Relaxed crystal structures

Tb3Sb2Te (C2/c), relaxed in r2SCAN+rVV10:
{"group": "C2/c", "cell": {"a": 7.559, "b": 13.089, "c": 7.559, "beta": 109.52}, "sites": [["Tb", "4c", 0.25, 0.25, 0], ["Tb", "8f", 0.2406, 0.0862, 0.4987], ["Sb", "4e", 0, 0.2525, 0.25], ["Sb", "4e", 0, 0.9163, 0.25], ["Te", "4e", 0, 0.5815, 0.25]]}

CdIn3Sb3Te (R3m), relaxed in r2SCAN+rVV10:
{"group": "R3m", "cell": {"a": 9.248, "c": 11.269}, "sites": [["Cd", "3a", 0, 0, 0], ["In", "9b", 0.1737, 0.8263, 0.3342], ["Sb", "9b", 0.1699, 0.8301, 0.5835], ["Te", "3a", 0, 0, 0.2548]]}

La5Sb4Te (Immm), relaxed in r2SCAN+rVV10:
{"group": "Immm", "cell": {"a": 4.61, "b": 6.515, "c": 23.049}, "sites": [["La", "2a", 0, 0, 0], ["La", "4i", 0, 0, 0.1998], ["La", "4i", 0, 0, 0.3965], ["Sb", "4j", 0.5, 0, 0.099], ["Sb", "4j", 0.5, 0, 0.2999], ["Te", "2d", 0.5, 0, 0.5]]}

InSb4Te7 (P-3m1), relaxed in r2SCAN+rVV10:
{"group": "P-3m1", "cell": {"a": 4.285, "c": 24.292}, "sites": [["In", "1a", 0, 0, 0], ["Sb", "2d", "1/3", "2/3", 0.1569], ["Sb", "2d", "1/3", "2/3", 0.4185], ["Te", "1b", 0, 0, 0.5], ["Te", "2c", 0, 0, 0.2271], ["Te", "2d", "1/3", "2/3", 0.6515], ["Te", "2d", "1/3", "2/3", 0.925]]}
